Relaxed surfaces of Y4BiTe3NiRh3 (R3m)

Miller indices refer to the conventional cell with roughly a = 9.1 Å, c = 11.2 Å. A slab's termination, or an adsorbate's site, needn't be the most stable one. Unless it was free, the lattice is the bulk crystal's, which may come from another functional.

A (11-20) slab (3 Bi, 3 Ni, 9 Rh, 9 Te and 12 Y atoms), relaxed in r2SCAN+rVV10 with the first 12 atoms held:
36
Lattice="6.4667 0 0 -0.0006 9.1451 0 0 0 26.7774" pbc="T T F"
Te 0.014 2.276 12.239
Rh 4.875 9.136 12.223
Y 3.22 2.277 12.259
Rh 4.875 4.563 12.314
Te 0.014 6.849 12.298
Y 3.22 6.849 12.278
Rh 1.578 2.322 14.555
Y 0.002 4.576 14.555
Te 3.205 4.592 14.555
Ni 1.589 6.821 14.555
Y -0.001 9.126 14.555
Bi 3.21 9.113 14.555
Te 0.013 6.874 7.552
Te 0.12 2.26 7.667
Y 3.218 6.841 7.745
Y 3.274 2.293 7.76
Rh 4.833 4.576 7.844
Rh 4.779 9.133 7.937
Y 6.425 4.564 9.931
Y 6.435 9.14 9.94
Te 3.155 0.026 9.992
Ni 1.637 2.236 9.994
Bi 3.162 4.535 9.998
Rh 1.636 6.902 10.012
Rh 4.934 4.563 16.794
Te 6.436 6.851 16.8
Te 0.001 2.271 16.873
Y 3.242 2.293 16.854
Y 3.21 6.84 16.881
Rh 4.953 9.135 16.876
Ni 1.624 2.265 18.855
Rh 1.524 6.883 18.895
Y 0.011 4.568 19.077
Y 6.464 9.127 19.096
Te 3.187 0.075 19.194
Bi 3.217 4.497 19.358

A (11-20) slab (3 Bi, 3 Ni, 9 Rh, 9 Te and 12 Y atoms), relaxed in r2SCAN+rVV10:
36
Lattice="6.4667 0 0 -0.0006 9.1451 0 0 0 29.1093" pbc="T T F"
Te 0.195 6.988 7.559
Rh 4.886 5.028 7.846
Y 3.34 6.925 7.917
Bi 3.136 4.346 9.845
Y 6.401 9.1 9.911
Te 3.146 0.071 10.008
Y 6.414 4.605 9.951
Rh 1.578 6.884 10.064
Ni 1.594 2.174 10.265
Te 6.44 2.224 12.218
Y 3.226 6.782 12.243
Rh 4.916 9.078 12.212
Y 3.22 2.237 12.308
Rh 4.869 4.518 12.309
Te 0.004 6.809 12.299
Rh 1.552 2.275 14.555
Y 6.437 4.527 14.555
Te 3.168 4.566 14.555
Ni 1.581 6.763 14.555
Bi 3.202 9.035 14.555
Y 6.464 9.077 14.555
Y 3.22 2.237 16.801
Rh 4.869 4.518 16.8
Te 0.004 6.809 16.81
Te 6.44 2.224 16.891
Y 3.226 6.782 16.866
Rh 4.916 9.078 16.897
Ni 1.594 2.174 18.844
Rh 1.578 6.884 19.045
Te 3.146 0.071 19.101
Y 6.414 4.605 19.159
Y 6.401 9.1 19.199
Bi 3.136 4.346 19.264
Y 3.34 6.925 21.192
Rh 4.886 5.028 21.263
Te 0.195 6.988 21.55

A (10-11) slab (4 Bi, 4 Ni, 12 Rh, 12 Te and 16 Y atoms), relaxed in r2SCAN+rVV10 with the first 20 atoms held:
48
Lattice="9.1451 0 0 0 9.1455 0 0 0 28.2453" pbc="T T F"
Y 0.003 0 12.542
Y 4.553 0 12.539
Y 4.576 4.573 12.542
Y 9.125 4.573 12.539
Te 2.275 2.257 12.553
Te 6.848 2.316 12.553
Te 6.848 6.829 12.553
Te 2.275 6.889 12.553
Ni 2.247 0 14.129
Rh 6.894 0 14.117
Rh 2.321 4.573 14.117
Ni 6.82 4.573 14.129
Te 0.019 0 15.744
Bi 4.54 0 15.75
Te 4.591 4.573 15.744
Bi 9.112 4.573 15.75
Y 2.276 2.277 15.759
Y 6.848 2.296 15.759
Y 6.848 6.85 15.759
Y 2.276 6.868 15.759
Rh 2.394 4.573 8.024
Ni 2.181 0 8.246
Bi 4.603 0 9.124
Bi 9.038 4.573 9.142
Te 9.092 0 9.277
Y 6.847 2.285 9.3
Te 4.674 4.573 9.296
Y 6.847 6.86 9.3
Y 2.281 2.355 9.36
Y 2.281 6.791 9.36
Rh 4.628 2.31 10.986
Rh 9.067 2.274 10.984
Rh 4.628 6.836 10.986
Rh 9.067 6.872 10.984
Rh 9.115 2.235 17.378
Rh 4.577 2.357 17.379
Rh 4.577 6.789 17.379
Rh 9.115 6.911 17.378
Y 0.089 4.573 18.935
Y 4.532 0 18.965
Y 9.133 0 19.001
Y 4.467 4.573 18.979
Te 2.272 2.275 19.054
Te 6.845 2.338 19.088
Te 6.845 6.807 19.088
Te 2.272 6.87 19.054
Ni 6.864 4.573 20.056
Rh 6.822 0 20.198

A (01-12) slab (3 Bi, 3 Ni, 9 Rh, 9 Te and 12 Y atoms), relaxed in r2SCAN+rVV10 with the first 12 atoms held:
36
Lattice="6.4667 0 0 0 9.1455 0 0 0 26.7893" pbc="T T F"
Ni 1.589 4.573 12.223
Rh 1.577 0 12.297
Te 0.014 2.316 12.251
Y 3.22 2.296 12.251
Te 0.014 6.829 12.251
Y 3.22 6.85 12.251
Rh 4.875 2.241 14.538
Bi 3.21 4.573 14.515
Y 6.466 4.573 14.528
Rh 4.875 6.905 14.538
Y 0.002 0 14.551
Te 3.205 0 14.567
Te 0.045 2.218 7.578
Te 0.045 6.927 7.578
Y 3.259 2.282 7.72
Y 3.259 6.863 7.72
Ni 1.566 0 7.858
Rh 1.71 4.573 7.898
Bi 3.23 0 9.94
Y 0.041 4.573 9.927
Y 6.463 0 9.952
Rh 4.816 2.338 9.973
Te 3.269 4.573 9.995
Rh 4.816 6.807 9.973
Ni 1.542 0 16.81
Te 0.047 2.257 16.807
Rh 1.511 4.573 16.848
Te 0.047 6.889 16.807
Y 3.232 2.264 16.873
Y 3.232 6.881 16.873
Rh 4.903 2.32 18.862
Rh 4.903 6.826 18.862
Y 6.403 0 19.058
Y 6.448 4.573 19.085
Te 3.195 4.573 19.221
Bi 3.101 0 19.305

A (21-31) slab (4 Bi, 4 Ni, 12 Rh, 12 Te and 16 Y atoms), relaxed in r2SCAN+rVV10 with the first 18 atoms held:
48
Lattice="6.4667 0 0 -0.0009 14.4597 0 0 0 26.9058" pbc="T T F"
Rh 4.875 12.267 11.337
Y -0.001 7.212 12.013
Bi 3.21 7.199 12.009
Te 0.013 14.441 12.044
Y 3.219 14.448 12.025
Rh 4.875 2.174 12.696
Rh 1.577 9.433 12.754
Te 0.014 4.338 13.434
Y 3.22 4.332 13.454
Y 0.002 11.571 13.467
Te 3.204 11.586 13.472
Rh 4.875 6.483 14.229
Ni 1.589 13.7 14.176
Y 0 1.428 14.906
Bi 3.211 1.416 14.901
Te 0.013 8.657 14.937
Y 3.219 8.664 14.917
Rh 4.875 10.85 15.588
Te 0.057 1.519 7.618
Y 3.27 1.423 7.825
Rh 4.775 3.547 8.636
Ni 1.493 11.092 8.832
Bi 3.239 12.968 8.94
Te 0.125 5.775 9.08
Y 6.416 13.128 9.128
Y 3.277 5.788 9.176
Rh 1.665 0.791 9.915
Rh 4.899 7.863 9.983
Te 6.435 10.108 10.48
Te 3.18 2.937 10.617
Y 6.458 2.925 10.557
Y 3.234 10.105 10.578
Ni 1.663 5.009 11.283
Rh 1.574 3.646 15.626
Te 6.44 12.99 16.287
Y 6.388 5.756 16.393
Te 3.103 5.854 16.429
Y 3.21 12.968 16.381
Ni 1.623 8.042 16.824
Rh 4.964 0.647 17.068
Y 3.202 2.803 17.8
Y 6.449 10.11 17.753
Te 0.017 2.862 17.87
Bi 3.208 9.942 18.013
Rh 4.745 4.817 18.193
Rh 1.518 12.334 18.29
Y 0.116 0.007 19.11
Te 3.343 14.399 19.313

A (11-23) slab (8 Bi, 8 Ni, 24 Rh, 24 Te and 32 Y atoms), relaxed in r2SCAN+rVV10 with the first 28 atoms held:
96
Lattice="12.9334 0 0 0.0003 14.4602 0 0 0 26.9094" pbc="T T F"
Rh 4.875 5.021 12.001
Rh 11.342 5.021 12.001
Rh 1.578 12.28 12.058
Rh 8.044 12.28 12.058
Te 0.014 0.032 12.747
Y 3.22 0.012 12.741
Te 6.48 0.032 12.747
Y 9.686 0.012 12.741
Y 0 7.236 12.729
Bi 3.211 7.24 12.717
Y 6.466 7.236 12.729
Bi 9.677 7.24 12.717
Ni 1.589 2.181 13.434
Ni 8.056 2.181 13.434
Rh 4.875 9.446 13.476
Rh 11.342 9.446 13.476
Te 0.014 4.313 14.174
Y 3.22 4.332 14.181
Te 6.48 4.313 14.174
Y 9.686 4.332 14.181
Y 0.002 11.567 14.197
Te 3.205 11.562 14.212
Y 6.469 11.567 14.197
Te 9.672 11.562 14.212
Rh 4.875 13.697 14.893
Rh 11.342 13.697 14.893
Rh 1.577 6.496 14.95
Rh 8.044 6.496 14.95
Rh 4.81 6.848 8.07
Ni 1.505 14.228 8.095
Te 6.435 1.564 8.335
Te 12.804 1.599 8.269
Te 2.965 8.755 8.338
Te 9.56 8.639 8.412
Y 3.26 1.555 8.507
Y 12.794 8.614 8.542
Y 6.383 8.73 8.499
Y 9.612 1.391 8.553
Rh 11.396 10.689 9.335
Rh 1.635 3.58 9.368
Rh 8.167 3.596 9.378
Rh 4.927 10.834 9.359
Bi 3.223 13.021 9.628
Bi 9.684 12.967 9.677
Te 0.022 5.835 9.828
Te 6.536 5.805 9.775
Y 9.738 5.838 9.842
Y 6.498 13.101 9.813
Y 3.226 5.856 9.884
Y 12.907 13.038 9.876
Rh 4.818 0.776 10.646
Rh 11.26 0.79 10.624
Ni 8.017 7.941 10.576
Ni 1.514 8.01 10.558
Y 0.03 2.876 11.293
Y 6.496 2.895 11.291
Te 9.734 2.916 11.346
Te 0.057 10.102 11.316
Y 3.249 10.12 11.256
Te 6.523 10.12 11.308
Y 9.704 10.113 11.291
Te 3.245 2.922 11.355
Bi 3.284 1.425 15.59
Bi 9.732 1.419 15.579
Te 0.045 8.685 15.613
Te 6.517 8.704 15.604
Y 0.046 1.447 15.656
Y 6.516 1.467 15.658
Y 3.23 8.72 15.663
Y 9.707 8.706 15.693
Rh 4.833 3.653 16.328
Rh 11.325 3.672 16.305
Ni 8.009 10.808 16.32
Ni 1.589 10.883 16.302
Y 0.041 5.761 17.143
Te 3.239 5.818 17.121
Y 6.445 5.818 17.071
Y 9.7 12.917 17.09
Te 0.082 13.006 17.088
Y 3.276 12.952 17.13
Te 6.502 12.981 17.06
Te 9.714 5.765 17.194
Rh 11.346 7.924 17.544
Rh 4.899 8.054 17.559
Rh 1.666 0.768 17.657
Rh 8.056 0.781 17.652
Y 9.738 2.783 18.42
Y 3.145 2.978 18.374
Y 12.84 10.113 18.433
Y 6.311 10.236 18.368
Te 12.91 2.876 18.595
Te 6.384 2.885 18.661
Bi 9.456 9.993 18.742
Bi 3.094 10.122 18.65
Ni 8.092 4.689 18.759
Rh 11.341 12.051 18.895
